Relaxed structures from a DFT study of interstitial H in amorphous Ga-Zn oxide (Ga:Zn = 1:1)

They can include metastable forms and reference structures, such as a clean host or a free molecule. Learned potentials proposed many of the starting structures, and made any amorphous part.

A periodic cell (Ga36HO90Zn36, charge +1), relaxed in r2SCAN:
163
Lattice="12.613 0 0 0 12.613 0 0 0 12.613" pbc="T T T"
O 4.562 8.723 0.035
O 10.415 0.661 0.121
O 2.57 10.45 0.171
Zn 6.086 6.978 0.374
O 12.602 7.434 0.524
O 8.625 10.941 0.606
O 6.391 1.197 0.807
Zn 6.747 3.107 0.855
O 0.849 3.137 1.076
Zn 9.073 5.256 1.111
O 6.992 8.639 1.051
O 3.852 0.118 1.226
Zn 3.923 2.107 1.265
O 8.512 3.48 1.328
O 11.122 5.091 1.288
Zn 8.957 8.684 1.324
Zn 0.19 1.331 1.415
Zn 9.458 1.851 1.373
Ga 3.432 9.278 1.457
Ga 4.375 5.28 1.715
Ga 11.976 11.009 1.779
O 0.782 12.202 1.841
Ga 5.601 12.502 1.912
O 5.173 3.584 1.96
O 5.745 6.402 2.247
Ga 0.446 7.878 2.236
O 11.245 2.045 2.377
O 2.748 5.222 2.435
O 8.773 6.74 2.368
O 2.271 8.199 2.436
Ga 8.766 11.477 2.385
Ga 1.858 3.682 2.51
Ga 11.497 3.836 2.576
Zn 2.52 12.229 2.554
O 8.714 0.732 2.839
O 12.327 9.499 2.806
O 4.566 9.774 2.837
O 6.837 11.47 2.768
O 10.644 11.694 2.785
O 2.737 2.084 2.894
Zn 6.559 9.543 2.862
O 8.805 9.648 3.019
Ga 7.163 6.761 3.375
Zn 10.405 6.399 3.49
O 12.344 6.708 3.499
O 5.24 0.885 3.577
Zn 10.558 0.767 3.711
Zn 5.91 3.795 3.746
O 0.431 3.943 3.669
O 10.273 4.401 3.897
Zn 7.18 0.854 4.007
Zn 2.448 7.755 4.333
O 2.942 11.519 4.262
Ga 3.875 1.809 4.366
O 6.957 8.309 4.396
O 6.956 5.327 4.521
Zn 8.527 4.066 4.649
Ga 12.237 10.052 4.608
Ga 4.19 10.242 4.609
Ga 0.538 5.518 4.686
Ga 8.938 8.978 4.744
O 7.23 2.682 4.764
O 9.563 7.234 5.012
O 4.456 3.436 5.062
O 12.605 11.81 5.093
H 1.668 1.873 5.222
O 2.178 6.067 5.195
O 0.859 8.878 5.314
O 10.563 9.882 5.264
O 2.437 1.372 5.534
O 10.404 1.643 5.476
O 7.666 0.004 5.73
Zn 10.885 3.53 5.688
O 3.534 8.777 5.655
O 5.576 10.617 5.733
Zn 1.798 12.077 5.7
Zn 3.299 4.752 6.038
O 12.211 4.844 6.121
Zn 6.007 2.679 6.332
Zn 11.776 0.28 6.45
Zn 6.402 5.691 6.368
Zn 6.555 8.941 6.385
O 8.341 9.675 6.423
Ga 9.007 0.924 6.526
O 9.279 4.542 6.515
Ga 9.298 6.416 6.619
Ga 6.126 12.114 6.615
Ga 1.961 9.273 6.683
O 5.112 1.071 6.798
Ga 9.928 10.43 6.908
O 7.628 6.962 7.133
O 4.569 5.832 7.205
O 0.353 1.4 7.328
O 2.086 10.983 7.296
O 10.103 12.215 7.316
O 2.461 3.701 7.421
O 6.529 4.081 7.512
Zn 2.231 1.809 7.581
Zn 4.078 7.668 7.574
O 10.769 6.755 7.756
Ga 11.958 5.335 7.851
O 8.545 1.785 8.047
Zn 8.392 3.713 8.115
O 5.654 8.64 8.139
O 2.269 8.225 8.153
O 11.03 9.807 8.223
O 6.003 11.949 8.483
O 11.242 3.875 8.705
Ga 5.097 4.699 8.702
O 3.065 0.548 8.758
Ga 4.885 0.884 8.751
O 0.842 5.816 8.812
Zn 12.303 2.189 8.901
Ga 2.005 4.344 9.049
Zn 7.097 7.466 8.973
Ga 10.731 8.162 8.961
Ga 2.37 11.49 9.071
O 4.807 2.818 9.151
Zn 5.569 10.241 9.3
Zn 9.231 0.57 9.379
Ga 1.19 7.521 9.489
Zn 11.642 11.213 9.577
O 6.249 5.811 9.714
O 9.015 7.879 9.653
O 11.176 0.761 9.773
O 3.501 5.024 9.896
O 1.246 2.942 9.957
O 8.742 4.227 9.995
O 12.204 8.214 10.093
O 3.741 10.688 10.147
O 0.882 11.253 10.104
Ga 10.55 4.202 10.404
O 9.883 11.039 10.431
O 6.808 9.441 10.669
O 4.999 0.801 10.819
Zn 8.755 9.514 10.78
Ga 7.222 4.797 10.899
O 2.368 7.525 10.895
O 8.161 0.388 11.014
Ga 4.632 2.697 10.975
O 10.969 5.83 11.171
Zn 3.172 9.192 11.266
Zn 9.335 6.858 11.366
Ga 11.547 1.358 11.473
Ga 2.961 5.871 11.497
O 11.459 3.163 11.572
O 6.208 3.444 11.606
Ga 6.545 0.37 11.776
Ga 1.362 3.013 11.846
O 1.305 5.034 11.88
O 0.676 1.051 12.032
Zn 11.752 8.803 11.99
Zn 3.902 11.831 11.98
Ga 9.434 11.934 11.973
Zn 0.987 11.601 12.076
O 3.264 2.824 12.175
O 7.785 5.981 12.228
O 9.808 8.502 12.249
Ga 6.205 9.675 12.384
Ga 12.265 5.69 12.532
O 4.42 5.86 12.576
O 11.98 10.615 12.608
O 5.772 11.43 12.561

A periodic cell (Ga36HO90Zn36, charge +1), relaxed in HSE06:
163
Lattice="12.613 0 0 0 12.613 0 0 0 12.613" pbc="T T T"
O 4.549 8.735 0.037
O 11.986 10.6 0.021
O 10.411 0.664 0.112
O 2.565 10.455 0.186
Zn 6.107 6.961 0.378
O 12.601 7.425 0.532
O 8.628 10.943 0.611
O 6.372 1.199 0.802
Zn 6.74 3.107 0.848
O 6.979 8.64 1.042
O 0.861 3.132 1.066
Zn 9.075 5.248 1.115
O 3.86 0.112 1.241
Zn 3.922 2.105 1.266
O 8.507 3.474 1.312
O 11.127 5.084 1.286
Zn 8.94 8.688 1.32
Zn 0.188 1.336 1.412
Zn 9.457 1.85 1.372
Ga 3.43 9.27 1.464
Ga 4.377 5.282 1.704
Ga 11.979 11.009 1.797
O 0.769 12.211 1.866
Ga 5.602 12.52 1.927
O 5.174 3.594 1.959
O 5.753 6.391 2.245
Ga 0.445 7.88 2.237
O 11.243 2.054 2.372
O 2.75 5.224 2.409
O 8.768 6.734 2.371
O 2.264 8.202 2.438
Ga 8.762 11.475 2.385
Ga 1.853 3.696 2.498
Zn 2.515 12.203 2.545
Ga 11.49 3.838 2.578
O 8.707 0.726 2.836
O 12.339 9.501 2.817
O 4.56 9.757 2.846
O 6.831 11.473 2.762
O 10.636 11.692 2.784
O 2.739 2.111 2.89
Zn 6.555 9.546 2.856
O 8.801 9.651 3.019
Ga 7.162 6.763 3.377
Zn 10.401 6.396 3.497
O 12.342 6.714 3.5
O 5.241 0.901 3.579
Zn 10.547 0.774 3.697
O 0.428 3.956 3.653
Zn 5.897 3.808 3.751
O 10.267 4.398 3.896
Zn 7.186 0.865 4.02
Zn 2.449 7.755 4.342
O 2.952 11.508 4.255
Ga 3.869 1.822 4.353
O 6.958 8.31 4.387
O 6.948 5.338 4.524
Ga 12.249 10.034 4.62
Ga 4.195 10.238 4.612
Zn 8.516 4.083 4.66
Ga 0.535 5.521 4.678
Ga 8.94 8.975 4.736
O 7.222 2.696 4.755
O 9.556 7.233 5.012
O 4.449 3.436 5.063
O 0.007 11.786 5.105
H 1.673 1.85 5.211
O 2.179 6.052 5.172
O 0.868 8.869 5.332
O 10.575 9.854 5.261
O 2.443 1.36 5.523
O 10.404 1.641 5.472
O 7.658 0.025 5.749
Zn 10.881 3.537 5.683
O 3.539 8.78 5.658
O 5.571 10.633 5.736
Zn 1.814 12.058 5.696
Zn 3.294 4.755 6.051
O 12.213 4.851 6.115
Zn 6 2.682 6.322
Zn 11.788 0.288 6.43
Zn 6.409 5.69 6.381
Zn 6.56 8.967 6.382
O 8.349 9.682 6.404
Ga 9.026 0.908 6.534
O 9.281 4.549 6.514
Ga 9.305 6.42 6.618
Ga 6.121 12.123 6.625
Ga 1.974 9.268 6.692
O 5.118 1.076 6.818
Ga 9.939 10.421 6.892
O 7.64 6.959 7.134
O 4.572 5.827 7.215
O 0.354 1.4 7.333
O 2.096 10.973 7.303
O 10.126 12.2 7.285
O 2.461 3.703 7.434
O 6.528 4.075 7.514
Zn 2.229 1.81 7.572
Zn 4.082 7.662 7.591
Ga 11.965 5.34 7.843
O 10.774 6.756 7.752
O 8.568 1.785 8.041
Zn 8.391 3.712 8.111
O 5.66 8.641 8.133
O 2.267 8.211 8.151
O 11.014 9.803 8.225
O 5.993 11.949 8.486
O 11.252 3.888 8.703
Ga 5.099 4.695 8.706
O 3.064 0.546 8.755
Ga 4.879 0.885 8.756
O 0.844 5.812 8.809
Zn 12.302 2.195 8.902
Zn 7.1 7.46 8.964
Ga 10.736 8.159 8.957
Ga 2.007 4.344 9.058
Ga 2.366 11.495 9.072
O 4.804 2.823 9.156
Zn 5.565 10.24 9.304
Zn 9.216 0.623 9.416
Ga 1.189 7.513 9.488
O 9.022 7.879 9.649
Zn 11.624 11.229 9.559
O 6.258 5.801 9.711
O 11.164 0.773 9.778
O 3.499 5.028 9.899
O 1.243 2.949 9.965
O 8.75 4.22 9.994
O 12.206 8.209 10.085
O 3.728 10.685 10.149
O 0.871 11.266 10.092
Ga 10.557 4.208 10.398
O 9.884 11.036 10.448
O 6.804 9.443 10.674
O 5.009 0.809 10.812
Zn 8.755 9.51 10.779
Ga 7.233 4.792 10.893
O 2.364 7.524 10.891
O 8.155 0.384 11.033
Ga 4.641 2.696 10.975
O 10.974 5.824 11.176
Zn 3.157 9.195 11.279
Zn 9.344 6.861 11.355
Ga 11.546 1.363 11.475
Ga 2.961 5.875 11.496
O 11.452 3.161 11.56
O 6.21 3.452 11.599
Ga 6.537 0.365 11.78
Ga 1.374 3.011 11.846
O 1.31 5.035 11.886
O 0.667 1.046 12.033
Zn 11.745 8.793 11.998
Zn 3.905 11.816 11.999
Ga 9.436 11.931 11.98
Zn 0.961 11.592 12.065
O 3.271 2.813 12.168
O 7.798 5.973 12.217
O 9.803 8.499 12.25
Ga 6.191 9.672 12.379
Ga 12.268 5.685 12.534
O 5.773 11.427 12.549
O 4.418 5.871 12.573

A periodic cell (Ga36HO90Zn36, charge -1), relaxed in r2SCAN:
163
Lattice="12.613 0 0 0 12.613 0 0 0 12.613" pbc="T T T"
O 4.636 8.592 0.016
O 10.228 0.712 0.137
Zn 6.065 6.983 0.323
O 12.579 7.49 0.517
O 8.463 11 0.532
O 2.72 10.289 0.65
O 6.483 1.121 0.779
Zn 6.73 3.058 0.811
O 7.031 8.638 1.009
Zn 9.047 5.229 1.112
O 0.846 3.226 1.155
Zn 3.82 2.107 1.292
O 11.091 5.158 1.307
Zn 8.979 8.631 1.324
O 3.929 0.139 1.385
Zn 0.307 1.39 1.521
Zn 9.388 1.853 1.492
O 8.438 3.487 1.458
Ga 3.615 8.975 1.592
Ga 4.41 5.234 1.716
Ga 12.094 11.06 1.68
O 5.196 3.545 1.953
O 0.791 12.289 2.023
Ga 5.641 0.048 2.067
O 5.77 6.394 2.196
Ga 0.484 7.883 2.224
Ga 8.745 11.476 2.318
Zn 2.543 11.657 2.281
O 11.238 2.049 2.363
O 8.771 6.74 2.36
Ga 11.517 3.84 2.532
O 2.819 5.262 2.509
O 2.309 8.015 2.492
Ga 1.872 3.762 2.603
O 10.645 11.674 2.582
O 12.415 9.54 2.732
Zn 6.643 9.512 2.846
O 6.801 11.448 2.751
O 8.727 0.674 2.938
O 2.765 2.206 2.922
O 4.715 9.349 3.008
O 8.799 9.656 2.98
Zn 10.42 6.38 3.45
Ga 7.152 6.732 3.36
O 12.343 6.745 3.496
Zn 10.666 0.662 3.672
O 5.33 1.021 3.663
O 0.393 4.007 3.679
Zn 5.918 3.674 3.757
O 10.283 4.395 3.867
O 2.917 11.149 4.081
Zn 7.246 0.841 4.159
Ga 3.804 1.801 4.42
Zn 2.478 7.673 4.376
O 7.046 8.263 4.416
O 6.937 5.302 4.502
Ga 12.282 10.034 4.544
Zn 8.544 4.086 4.623
Ga 0.496 5.556 4.715
Ga 8.962 8.955 4.707
Ga 4.254 10.084 4.659
O 7.294 2.683 4.834
O 9.643 7.239 5.001
O 0.003 11.799 4.993
O 4.488 3.429 5.112
O 10.579 9.913 5.16
O 2.144 6.023 5.258
O 0.839 8.822 5.293
O 10.469 1.609 5.421
Zn 1.885 12.055 5.443
O 2.657 1.135 5.598
Zn 10.918 3.499 5.639
O 3.541 8.676 5.727
O 5.616 10.595 5.755
O 7.763 12.529 5.815
Zn 3.286 4.697 6.058
O 12.165 4.868 6.132
Zn 11.939 0.29 6.389
Zn 6.029 2.72 6.375
Zn 6.397 5.712 6.351
Zn 6.613 8.908 6.403
O 8.388 9.657 6.39
Ga 9.131 0.884 6.53
O 9.312 4.563 6.475
Ga 9.331 6.43 6.6
Ga 1.925 9.256 6.667
Ga 6.194 12.06 6.704
Ga 9.971 10.438 6.823
O 5.325 1.08 6.934
O 7.659 6.956 7.134
O 4.559 5.832 7.19
O 2.076 10.98 7.157
O 10.258 12.197 7.296
O 0.314 1.453 7.399
Zn 2.234 1.755 7.365
O 2.391 3.69 7.427
O 6.544 4.143 7.537
Zn 4.048 7.671 7.545
O 10.772 6.757 7.771
O 8.583 1.867 7.946
Ga 11.963 5.338 7.869
Zn 8.407 3.795 8.056
O 2.219 8.178 8.119
O 5.66 8.591 8.104
O 10.997 9.778 8.167
O 5.969 11.843 8.541
O 3.066 0.541 8.699
O 11.219 3.902 8.736
Ga 5.072 4.754 8.705
Ga 4.876 0.866 8.775
O 0.82 5.815 8.858
Ga 2.35 11.478 8.945
Zn 12.304 2.2 8.975
Zn 7.101 7.495 8.987
Ga 10.738 8.168 8.967
O 4.715 2.936 9.13
Ga 1.994 4.325 9.058
Zn 5.45 10.152 9.31
Zn 11.481 11.356 9.37
Zn 9.104 0.923 9.471
Ga 1.198 7.533 9.506
O 6.214 5.868 9.735
O 9.026 7.88 9.664
O 0.721 11.418 9.795
O 11.018 0.936 9.87
O 3.441 5.113 9.897
O 1.172 3.013 10.043
O 8.7 4.24 9.964
O 3.582 10.43 9.951
O 12.214 8.253 10.082
Ga 10.502 4.302 10.392
O 9.938 10.987 10.497
O 6.81 9.34 10.632
O 5.096 0.952 10.704
Zn 8.743 9.531 10.753
O 8.07 0.35 10.944
Ga 7.203 4.837 10.881
Ga 4.614 2.76 10.951
O 2.313 7.577 10.969
O 10.961 5.929 11.138
Zn 9.332 6.935 11.409
Zn 3.175 9.236 11.396
Ga 2.919 5.912 11.515
H 2.493 12.512 11.463
Ga 11.351 1.541 11.588
O 6.187 3.509 11.611
Ga 6.454 0.293 11.738
O 11.222 3.325 11.716
Zn 0.93 11.918 11.673
Ga 1.348 3.076 11.912
O 1.268 5.077 11.939
Zn 11.809 8.915 11.946
Ga 9.354 11.964 11.921
O 0.479 1.245 12.093
O 3.249 2.837 12.185
O 7.806 5.989 12.223
Zn 3.676 11.805 12.236
O 9.865 8.575 12.269
Ga 6.229 9.673 12.348
O 5.587 11.363 12.307
Ga 12.219 5.754 12.528
O 12.233 10.716 12.506
O 4.386 5.815 12.579

A periodic cell (Ga36HO90Zn36, charge -1), relaxed in HSE06:
163
Lattice="12.613 0 0 0 12.613 0 0 0 12.613" pbc="T T T"
O 4.633 8.596 0.026
O 10.235 0.711 0.127
Zn 6.068 6.985 0.328
O 12.578 7.477 0.529
O 8.468 11.005 0.531
O 2.723 10.282 0.66
O 6.451 1.126 0.773
Zn 6.724 3.059 0.805
O 7.021 8.649 1.009
O 0.863 3.214 1.143
Zn 9.048 5.223 1.112
Zn 3.828 2.107 1.296
O 11.097 5.147 1.307
Zn 8.964 8.628 1.323
O 3.927 0.135 1.406
O 8.438 3.481 1.433
Zn 0.294 1.389 1.508
Zn 9.391 1.853 1.479
Ga 3.614 8.972 1.601
Ga 4.411 5.238 1.705
Ga 12.092 11.055 1.69
O 5.2 3.558 1.952
O 0.784 12.289 2.015
Ga 5.64 0.054 2.074
O 5.773 6.391 2.195
Ga 0.485 7.882 2.229
Ga 8.745 11.474 2.313
Zn 2.532 11.659 2.296
O 11.236 2.056 2.359
O 8.769 6.734 2.361
Ga 11.508 3.841 2.54
O 2.817 5.259 2.479
O 2.306 8.016 2.498
Ga 1.87 3.767 2.59
O 10.642 11.675 2.582
O 12.424 9.54 2.742
O 6.8 11.454 2.741
Zn 6.64 9.521 2.848
O 8.721 0.671 2.923
O 2.775 2.225 2.924
O 4.71 9.35 3.014
O 8.804 9.661 2.979
Ga 7.152 6.734 3.358
Zn 10.417 6.375 3.458
O 12.342 6.746 3.5
Zn 10.646 0.674 3.658
O 5.33 1.026 3.662
O 0.392 4.013 3.663
Zn 5.907 3.687 3.762
O 10.277 4.39 3.87
O 2.918 11.139 4.09
Zn 7.251 0.853 4.159
Ga 3.802 1.807 4.417
Zn 2.47 7.677 4.388
O 7.051 8.265 4.404
O 6.933 5.312 4.502
Zn 8.533 4.101 4.639
Ga 12.295 10.026 4.554
Ga 0.495 5.552 4.708
Ga 8.966 8.953 4.699
Ga 4.254 10.08 4.662
O 7.286 2.693 4.826
O 9.636 7.238 5
O 0.019 11.78 5.016
O 4.483 3.43 5.113
O 2.148 6.006 5.231
O 10.594 9.888 5.162
O 0.848 8.819 5.309
O 10.46 1.606 5.42
Zn 1.901 12.044 5.461
O 2.668 1.129 5.594
Zn 10.915 3.503 5.641
O 3.544 8.678 5.733
O 5.611 10.606 5.753
O 7.75 12.548 5.822
Zn 3.283 4.7 6.071
O 12.169 4.872 6.127
Zn 11.933 0.298 6.378
Zn 6.019 2.721 6.367
Zn 6.404 5.711 6.36
Zn 6.621 8.933 6.4
O 8.396 9.667 6.369
Ga 9.132 0.876 6.535
O 9.313 4.568 6.478
Ga 9.336 6.432 6.599
Ga 1.934 9.252 6.679
Ga 6.185 12.069 6.704
Ga 9.982 10.43 6.812
O 5.328 1.085 6.948
O 7.669 6.955 7.131
O 4.564 5.831 7.197
O 2.084 10.969 7.176
O 10.259 12.185 7.273
O 0.309 1.458 7.392
Zn 2.228 1.755 7.356
O 2.389 3.692 7.436
O 6.543 4.138 7.536
Zn 4.054 7.67 7.552
O 10.775 6.758 7.766
O 8.601 1.861 7.949
Ga 11.968 5.341 7.862
Zn 8.402 3.786 8.056
O 2.219 8.166 8.12
O 5.67 8.594 8.099
O 10.983 9.775 8.169
O 5.96 11.841 8.534
O 3.065 0.534 8.698
O 11.228 3.915 8.737
Ga 5.074 4.755 8.707
Ga 4.869 0.86 8.776
O 0.822 5.814 8.851
Zn 12.304 2.204 8.97
Zn 7.105 7.489 8.976
Ga 10.741 8.165 8.962
Ga 2.353 11.475 8.959
O 4.71 2.948 9.133
Ga 1.996 4.326 9.064
Zn 5.45 10.152 9.312
Zn 11.48 11.342 9.377
Zn 9.103 0.924 9.483
Ga 1.198 7.526 9.505
O 6.221 5.862 9.73
O 9.032 7.885 9.66
O 0.72 11.414 9.799
O 11.017 0.944 9.868
O 3.436 5.121 9.898
O 1.168 3.023 10.048
O 8.706 4.254 9.958
O 3.577 10.415 9.953
O 12.214 8.248 10.073
Ga 10.505 4.306 10.387
O 9.924 11.002 10.495
O 6.809 9.351 10.643
O 5.114 0.964 10.689
Zn 8.746 9.529 10.759
Ga 4.625 2.761 10.947
Ga 7.211 4.84 10.877
O 8.066 0.361 10.959
O 2.304 7.57 10.97
O 10.967 5.921 11.148
Zn 9.341 6.936 11.397
Zn 3.171 9.224 11.403
Ga 2.915 5.91 11.515
H 2.497 12.502 11.46
Ga 11.352 1.546 11.58
O 6.192 3.518 11.604
Ga 6.447 0.293 11.738
O 11.198 3.32 11.709
Zn 0.915 11.914 11.677
Ga 1.366 3.068 11.91
O 1.272 5.072 11.945
Ga 9.349 11.971 11.922
Zn 11.808 8.898 11.955
O 0.475 1.246 12.084
O 3.262 2.828 12.178
O 7.814 5.991 12.215
O 9.86 8.571 12.269
Ga 6.217 9.677 12.348
O 5.585 11.366 12.304
Zn 3.672 11.8 12.268
Ga 12.223 5.744 12.534
O 12.235 10.697 12.522
O 4.382 5.824 12.576

A periodic cell (Ga36HO90Zn36, charge -1), relaxed in r2SCAN:
163
Lattice="12.613 0 0 0 12.613 0 0 0 12.613" pbc="T T T"
O 10.039 0.802 0.044
O 4.41 5.865 0.02
O 4.428 8.796 0.128
Zn 5.69 7.319 0.436
O 8.291 11.066 0.367
O 12.58 7.444 0.575
O 6.379 1.159 0.769
Zn 6.686 3.09 0.795
O 6.997 8.661 0.991
Zn 9.084 5.127 1.099
O 2.503 10.499 1.052
Zn 3.832 2.133 1.234
O 0.801 3.14 1.184
O 3.872 0.172 1.345
O 11.104 5.096 1.347
Zn 8.957 8.417 1.341
Zn 0.268 1.307 1.516
Zn 9.294 1.831 1.526
O 8.351 3.46 1.591
Ga 3.467 9.107 1.691
Ga 12.131 11.009 1.73
Ga 4.422 5.245 1.77
O 5.198 3.562 1.989
Ga 5.583 0.06 2.06
O 5.736 6.452 2.25
Ga 8.68 11.409 2.222
O 11.164 1.987 2.316
O 8.799 6.667 2.348
Ga 0.503 7.846 2.278
O 0.654 12.318 2.328
O 2.759 5.224 2.398
O 10.566 11.648 2.428
Ga 11.568 3.747 2.543
Zn 2.485 11.837 2.501
Ga 1.894 3.688 2.589
O 2.3 7.984 2.589
O 6.716 11.346 2.558
O 12.436 9.505 2.806
O 8.627 0.573 2.907
O 2.837 2.173 2.92
Zn 6.568 9.433 2.868
O 8.775 9.617 2.897
O 4.657 9.291 3.109
Ga 7.188 6.67 3.342
Zn 10.483 6.269 3.418
O 12.396 6.677 3.523
Zn 10.573 0.588 3.602
O 5.336 0.941 3.703
O 0.442 3.915 3.705
Zn 5.989 3.624 3.766
O 10.378 4.314 3.896
Zn 7.239 0.767 4.222
O 3.01 11.25 4.248
O 7.106 8.208 4.399
Ga 3.834 1.792 4.453
O 7.038 5.234 4.469
Zn 2.512 7.709 4.475
Zn 8.653 3.974 4.626
Ga 9.03 8.941 4.628
Ga 12.379 9.991 4.618
Ga 0.593 5.493 4.704
Ga 4.291 10.09 4.731
O 7.347 2.621 4.83
O 9.766 7.252 4.923
O 4.559 3.402 5.138
O 10.618 9.961 5.072
O 2.247 5.981 5.216
O 0.135 11.696 5.191
O 10.422 1.527 5.357
O 0.9 8.794 5.428
O 2.587 1.203 5.581
Zn 11.122 3.366 5.703
Zn 1.99 12.042 5.665
O 3.58 8.71 5.845
O 5.7 10.57 5.772
O 7.766 12.484 5.894
Zn 3.4 4.719 6.075
O 12.28 4.843 6.144
Zn 11.961 0.366 6.299
Zn 6.509 5.721 6.287
Zn 6.704 8.882 6.348
O 8.465 9.622 6.315
Zn 6.135 2.648 6.403
O 9.481 4.543 6.428
Ga 9.514 6.408 6.51
Ga 9.143 0.853 6.588
Ga 1.981 9.265 6.807
Ga 10.03 10.415 6.755
Ga 6.182 12.028 6.78
O 5.306 1.048 6.925
O 7.842 6.873 7.076
O 0.093 1.837 7.158
O 4.677 5.858 7.213
Zn 2.073 1.925 7.261
O 10.326 12.179 7.285
O 6.686 4.146 7.447
O 2.119 10.973 7.379
O 2.454 3.789 7.461
Zn 4.184 7.719 7.612
O 10.927 6.782 7.706
O 8.514 1.931 7.87
Ga 12.071 5.324 7.872
Zn 8.555 3.865 7.975
O 5.894 8.526 8.08
O 2.316 8.136 8.203
O 10.993 9.798 8.156
O 2.932 0.723 8.612
Ga 5.268 4.717 8.621
O 5.804 11.813 8.595
O 11.236 3.948 8.739
Ga 4.765 0.918 8.753
O 0.895 5.78 8.929
Zn 7.3 7.381 8.899
Ga 10.841 8.171 8.919
Zn 12.281 2.142 8.968
O 4.834 2.955 9.037
Ga 2.054 4.29 9.133
Zn 11.145 11.661 9.147
Ga 2.065 11.795 9.057
Zn 5.727 10.063 9.396
Ga 1.254 7.495 9.565
O 9.142 7.835 9.637
O 0.33 12.1 9.563
Zn 8.855 1.657 9.71
O 6.412 5.77 9.692
H 4.209 9.482 9.715
O 10.774 1.224 9.89
O 1.173 2.946 10.03
O 8.786 3.842 10.048
O 3.527 4.88 10.112
O 12.276 8.264 10.091
Ga 10.623 4.229 10.44
O 9.901 11.092 10.495
O 4.818 1.059 10.682
O 7.018 9.433 10.741
Zn 8.937 9.495 10.725
O 2.507 11.081 10.796
O 7.835 0.537 10.863
Ga 4.463 2.956 10.867
Ga 7.302 4.715 10.903
O 2.387 7.529 10.996
O 11.022 5.877 11.147
Zn 3.444 9.177 11.105
Zn 9.399 6.903 11.386
Zn 0.71 11.742 11.485
Ga 11.364 1.497 11.619
O 6.134 3.485 11.585
Ga 2.912 5.869 11.611
Ga 6.208 0.453 11.677
O 11.515 3.309 11.739
Ga 9.127 12.134 11.742
Ga 1.241 3.068 11.917
O 1.258 5.053 11.982
Zn 11.835 8.838 11.992
O 0.478 1.063 12.118
O 5.524 11.406 12.142
O 3.166 2.889 12.195
O 8.05 5.798 12.171
O 9.881 8.539 12.298
Ga 6.691 10.053 12.45
Zn 3.575 11.57 12.394
Ga 12.226 5.713 12.582
O 12.213 10.626 12.564
